Relaxed surfaces of Ca2Pt2In (C2/c)

Miller indices refer to the conventional cell with roughly a = 10.0 Å, b = 5.7 Å, c = 8.1 Å, beta = 104.2°. A slab's termination, or an adsorbate's site, needn't be the most stable one. Unless it was free, the lattice is the bulk crystal's, which may come from another functional.

A (11-1) slab (8 Ca, 4 In and 8 Pt atoms), relaxed in RPBE:
20
Lattice="5.9115 0 0 1.2557 8.9808 0 0 0 23.1371" pbc="T T F"
In 3.476 5.84 7.514
Ca 3.472 2.366 7.914
Pt 3.515 8.405 8.439
Ca 6.47 7.281 8.541
Pt 1.91 4.44 9.341
Pt 5.188 4.478 9.253
Ca 0.651 1.598 9.981
Pt 3.723 0.536 10.34
Ca 3.638 6.634 10.896
In 3.607 3.205 11.14
In 6.633 8.042 11.997
Ca 0.691 4.612 12.241
Pt 5.261 1.729 12.797
Ca 2.422 0.668 13.156
Pt 2.419 6.806 13.796
Pt 5.052 6.769 13.884
Ca 3.77 3.966 14.596
Pt 0.814 2.841 14.698
Ca 6.768 8.88 15.223
In 0.853 5.406 15.623

A (11-1) slab with OH added as an adsorbate (16 Ca, 1 H, 8 In, 1 O and 16 Pt atoms), relaxed in RPBE with the first 20 atoms held:
42
Lattice="-4.6558 8.9808 0 -7.1672 -8.9808 0 0 0 23.1371" pbc="T T F"
In -9.603 -3.14 6.264
In -3.691 -3.14 6.264
Ca -8.351 2.366 6.664
Ca -2.44 2.366 6.664
Pt -9.564 -0.576 7.189
Pt -3.652 -0.576 7.189
Ca -6.609 -1.7 7.291
Ca -5.353 7.281 7.291
Pt -7.891 -4.503 8.003
Pt -6.635 4.478 8.003
Pt -5.258 -4.54 8.091
Pt -4.002 4.44 8.091
Ca -6.516 -7.383 8.731
Ca -5.26 1.598 8.731
Pt -8.1 0.536 9.09
Pt -2.188 0.536 9.09
Ca -9.441 -2.347 9.646
Ca -3.529 -2.347 9.646
In -8.216 3.205 9.89
In -2.304 3.205 9.89
In -6.446 -0.963 10.73
In -5.203 8.028 10.751
Ca -6.473 -4.366 11.006
Ca -5.239 4.634 10.966
Pt -6.457 1.729 11.405
Pt -7.843 -7.282 11.538
Ca -3.517 0.623 11.9
Ca -9.391 0.692 12.057
Pt -10.682 -2.181 12.545
Pt -4.785 -2.182 12.544
Pt -8.053 -2.219 12.596
Pt -2.163 -2.244 12.617
Ca -2.191 3.991 13.349
Pt -5.035 2.862 13.354
Pt -6.621 -6.058 13.51
Ca -8.059 3.715 13.458
Ca -0.536 -0.15 13.96
Ca -6.492 0.078 13.98
O -8.348 1.425 14.154
In -6.325 -3.507 14.382
In -5.115 5.396 14.36
H -9.075 1.417 14.803

A (11-1) slab with OH added as an adsorbate (16 Ca, 1 H, 8 In, 1 O and 16 Pt atoms), relaxed in RPBE with the first 20 atoms held:
42
Lattice="-4.6558 8.9808 0 -7.1672 -8.9808 0 0 0 23.1371" pbc="T T F"
In -9.603 -3.14 6.264
In -3.691 -3.14 6.264
Ca -8.351 2.366 6.664
Ca -2.44 2.366 6.664
Pt -9.564 -0.576 7.189
Pt -3.652 -0.576 7.189
Ca -6.609 -1.7 7.291
Ca -5.353 7.281 7.291
Pt -7.891 -4.503 8.003
Pt -6.635 4.478 8.003
Pt -5.258 -4.54 8.091
Pt -4.002 4.44 8.091
Ca -6.516 -7.383 8.731
Ca -5.26 1.598 8.731
Pt -8.1 0.536 9.09
Pt -2.188 0.536 9.09
Ca -9.441 -2.347 9.646
Ca -3.529 -2.347 9.646
In -8.216 3.205 9.89
In -2.304 3.205 9.89
In -6.421 -0.902 10.745
In -5.208 8.094 10.798
Ca -6.488 -4.342 10.962
Ca -5.242 4.615 10.994
Pt -7.824 -7.229 11.605
Pt -6.569 1.749 11.554
Ca -9.402 0.733 11.863
Ca -3.506 0.639 12.082
Pt -3.524 6.681 12.449
Pt -8.065 -2.29 12.487
Pt -4.757 -2.136 12.533
Pt -2.105 -2.21 12.638
Ca -8.102 4.105 13.293
Ca -2.163 3.967 13.368
Pt -6.437 -5.925 13.45
Pt -5.184 2.878 13.481
Ca -6.901 -0.019 14.045
Ca -11.591 -0.098 14.104
O -9.214 0.527 14.272
In -6.336 -3.409 14.41
In -5.083 5.426 14.401
H -9.4 1.462 14.534

A (11-1) slab with O2H added as an adsorbate (16 Ca, 1 H, 8 In, 2 O and 16 Pt atoms), relaxed in RPBE with the first 20 atoms held:
43
Lattice="-4.6558 8.9808 0 -7.1672 -8.9808 0 0 0 23.1371" pbc="T T F"
In -9.603 -3.14 6.264
In -3.691 -3.14 6.264
Ca -8.351 2.366 6.664
Ca -2.44 2.366 6.664
Pt -9.564 -0.576 7.189
Pt -3.652 -0.576 7.189
Ca -6.609 -1.7 7.291
Ca -5.353 7.281 7.291
Pt -7.891 -4.503 8.003
Pt -6.635 4.478 8.003
Pt -5.258 -4.54 8.091
Pt -4.002 4.44 8.091
Ca -6.516 -7.383 8.731
Ca -5.26 1.598 8.731
Pt -8.1 0.536 9.09
Pt -2.188 0.536 9.09
Ca -9.441 -2.347 9.646
Ca -3.529 -2.347 9.646
In -8.216 3.205 9.89
In -2.304 3.205 9.89
In -5.24 8.11 10.813
In -6.43 -0.825 10.87
Ca -6.492 -4.306 10.978
Ca -5.257 4.635 10.986
Pt -7.842 -7.219 11.561
Pt -6.552 1.818 11.561
Ca -9.445 0.724 11.874
Ca -3.509 0.597 12.149
Pt -8.114 -2.273 12.444
Pt -4.685 -2.208 12.448
Pt -3.553 6.673 12.387
Pt -2.069 -2.263 12.638
Ca -2.157 3.993 13.288
Pt -5.006 2.923 13.381
Pt -6.564 -5.875 13.458
Ca -8.071 3.974 13.628
O -9.451 0.391 14.023
Ca -11.535 0.001 14.175
In -6.383 -3.309 14.303
In -5.01 5.439 14.39
Ca -7.362 0.593 14.493
O -7.765 2.617 15.407
H -8.545 2.625 15.986

A (11-1) slab with O2H added as an adsorbate (16 Ca, 1 H, 8 In, 2 O and 16 Pt atoms), relaxed in RPBE with the first 20 atoms held:
43
Lattice="-4.6558 8.9808 0 -7.1672 -8.9808 0 0 0 23.1371" pbc="T T F"
In -9.603 -3.14 6.264
In -3.691 -3.14 6.264
Ca -8.351 2.366 6.664
Ca -2.44 2.366 6.664
Pt -9.564 -0.576 7.189
Pt -3.652 -0.576 7.189
Ca -6.609 -1.7 7.291
Ca -5.353 7.281 7.291
Pt -7.891 -4.503 8.003
Pt -6.635 4.478 8.003
Pt -5.258 -4.54 8.091
Pt -4.002 4.44 8.091
Ca -6.516 -7.383 8.731
Ca -5.26 1.598 8.731
Pt -8.1 0.536 9.09
Pt -2.188 0.536 9.09
Ca -9.441 -2.347 9.646
Ca -3.529 -2.347 9.646
In -8.216 3.205 9.89
In -2.304 3.205 9.89
In -6.491 -0.897 10.847
In -5.282 8.063 10.794
Ca -6.518 -4.381 10.925
Ca -5.237 4.632 11.018
Pt -7.681 -7.22 11.351
Pt -6.663 1.723 11.609
Ca -9.475 0.631 11.809
Pt -4.865 -2.409 12.424
Pt -2.232 -2.291 12.528
Pt -10.698 -2.114 12.496
Pt -8.101 -2.315 12.594
Ca -3.826 0.394 13.138
Pt -6.225 -6.174 13.332
Ca -8.148 3.963 13.338
Pt -5.429 3.084 13.491
Ca -2.202 3.478 13.577
Ca -0.483 0.235 14.094
Ca -6.958 -0.122 14.23
O -2.227 1.418 14.179
In -6.46 -3.674 14.34
In -5.073 5.592 14.342
O -5.043 -0.016 15.109
H -4.53 0.393 15.819
